Relaxed structures from a DFT study of the reaction SiH3(g) + Cl* → SiH3Cl(g) (abstraction by a radical) at a surface Si atom on Cl-covered Si(110)

They can include metastable forms and reference structures, such as a clean host or a free molecule. Learned potentials proposed many of the starting structures, and made any amorphous part.

A slab (Cl12H15Si61, net moment 1 μB), relaxed in r2SCAN+rVV10 with the first 24 atoms held:
88
Lattice="11.5311 0 0 0 10.8716 0 0 0 27.5" pbc="T T F"
H 0 0.499 6
H 3.844 0.499 6
H 7.687 0.499 6
H 1.922 3.578 6
H 5.766 3.578 6
H 9.609 3.578 6
H 0 5.934 6
H 3.844 5.934 6
H 7.687 5.934 6
H 1.922 9.014 6
H 5.766 9.014 6
H 9.609 9.014 6
Si 0 1.359 7.217
Si 3.844 1.359 7.217
Si 7.687 1.359 7.217
Si 1.922 2.718 7.217
Si 5.766 2.718 7.217
Si 9.609 2.718 7.217
Si 0 6.795 7.217
Si 3.844 6.795 7.217
Si 7.687 6.795 7.217
Si 1.922 8.154 7.217
Si 5.766 8.154 7.217
Si 9.609 8.154 7.217
Si 1.917 4.072 9.147
Si 5.766 4.08 9.111
Si 9.614 4.071 9.147
Si 0 5.44 9.136
Si 3.841 5.431 9.113
Si 7.691 5.431 9.113
Si 1.918 9.51 9.139
Si 5.766 9.516 9.14
Si 9.612 9.511 9.139
Si 0 10.867 9.116
Si 3.838 10.866 9.127
Si 7.693 10.868 9.13
Si 0 1.339 11.034
Si 3.839 1.353 11.043
Si 7.692 1.352 11.049
Si 5.766 2.691 10.996
Si 3.84 6.813 11.003
Si 7.691 6.812 11.004
Si 1.914 2.703 11.076
Si 9.617 2.702 11.077
Si -0.001 6.81 11.053
Si 1.925 8.162 11.076
Si 5.766 8.162 11.071
Si 9.605 8.163 11.075
Si 5.765 4.08 12.864
Si 3.843 5.4 12.852
Si 7.689 5.397 12.853
Si 0 10.813 12.919
Si 3.858 0.017 12.978
Si 7.673 0.019 12.988
Si 1.913 4.083 12.996
Si 9.617 4.079 12.999
Si 11.53 5.428 12.951
Si 1.952 9.516 13.022
Si 5.766 9.534 13.008
Si 9.578 9.516 13.02
Si 3.874 6.73 14.74
Si 7.657 6.729 14.74
Si 0.001 1.34 14.761
Si 3.896 1.463 14.828
Si 7.634 1.459 14.848
Si 5.766 2.822 14.792
Si -0.001 6.819 14.826
Si 5.765 8.065 14.844
Si 1.91 2.66 14.879
Si 9.621 2.656 14.884
Si 1.965 8.055 14.883
Si 9.565 8.056 14.88
Cl 4.002 5.562 16.429
Cl 7.539 5.564 16.434
Cl 0.007 0.259 16.503
Cl 3.934 0.465 16.622
Cl 0.001 5.879 16.646
Cl 7.582 0.49 16.654
Cl 1.837 3.264 16.846
Cl 9.708 3.267 16.847
Cl 2.077 8.689 16.837
Cl 5.769 8.677 16.808
Cl 9.449 8.703 16.829
Cl 5.784 3.259 18.429
H 5.625 0.523 19.362
H 3.571 1.808 19.592
Si 5.042 1.834 19.717
H 5.44 2.221 21.087

A slab (Cl11H12Si60, net moment 1 μB), relaxed in r2SCAN+rVV10 with the first 24 atoms held:
83
Lattice="11.5311 0 0 0 10.8716 0 0 0 27.5" pbc="T T F"
H 0 0.499 6
H 3.844 0.499 6
H 7.687 0.499 6
H 1.922 3.578 6
H 5.766 3.578 6
H 9.609 3.578 6
H 0 5.934 6
H 3.844 5.934 6
H 7.687 5.934 6
H 1.922 9.014 6
H 5.766 9.014 6
H 9.609 9.014 6
Si 0 1.359 7.217
Si 3.844 1.359 7.217
Si 7.687 1.359 7.217
Si 1.922 2.718 7.217
Si 5.766 2.718 7.217
Si 9.609 2.718 7.217
Si 0 6.795 7.217
Si 3.844 6.795 7.217
Si 7.687 6.795 7.217
Si 1.922 8.154 7.217
Si 5.766 8.154 7.217
Si 9.609 8.154 7.217
Si 1.917 4.072 9.145
Si 5.765 4.08 9.11
Si 9.614 4.072 9.145
Si 0 5.442 9.14
Si 3.841 5.43 9.113
Si 7.69 5.43 9.113
Si 1.918 9.511 9.137
Si 5.766 9.518 9.137
Si 9.613 9.511 9.137
Si 0 10.867 9.116
Si 3.837 10.869 9.132
Si 7.694 10.869 9.132
Si 0 1.337 11.034
Si 5.765 2.688 10.993
Si 3.84 6.814 11.002
Si 7.691 6.814 11.002
Si 3.838 1.352 11.055
Si 7.693 1.352 11.055
Si 1.912 2.703 11.072
Si 9.618 2.703 11.072
Si 0 6.81 11.062
Si 1.926 8.163 11.071
Si 5.765 8.164 11.064
Si 9.605 8.163 11.071
Si 5.765 4.085 12.853
Si 3.84 5.399 12.851
Si 7.69 5.399 12.851
Si 0 10.806 12.917
Si 3.858 0.019 12.999
Si 7.673 0.019 12.999
Si 1.911 4.083 12.988
Si 9.619 4.083 12.988
Si 0 5.434 12.97
Si 1.954 9.513 13.014
Si 5.765 9.535 12.998
Si 9.576 9.513 13.014
Si 3.875 6.728 14.74
Si 7.655 6.728 14.74
Si 0 1.337 14.754
Si 5.766 2.823 14.773
Si 5.765 8.067 14.828
Si 3.896 1.467 14.859
Si 7.635 1.467 14.858
Si 1.906 2.661 14.866
Si 9.625 2.661 14.866
Si -0.001 6.83 14.852
Si 1.97 8.06 14.876
Si 9.56 8.061 14.876
Cl 4.008 5.574 16.441
Cl 7.523 5.575 16.442
Cl -0.001 0.278 16.51
Cl 3.956 0.566 16.701
Cl 7.575 0.565 16.699
Cl -0.001 5.956 16.705
Cl 1.794 3.312 16.813
Cl 9.736 3.311 16.812
Cl 2.117 8.745 16.807
Cl 5.765 8.73 16.771
Cl 9.413 8.747 16.807
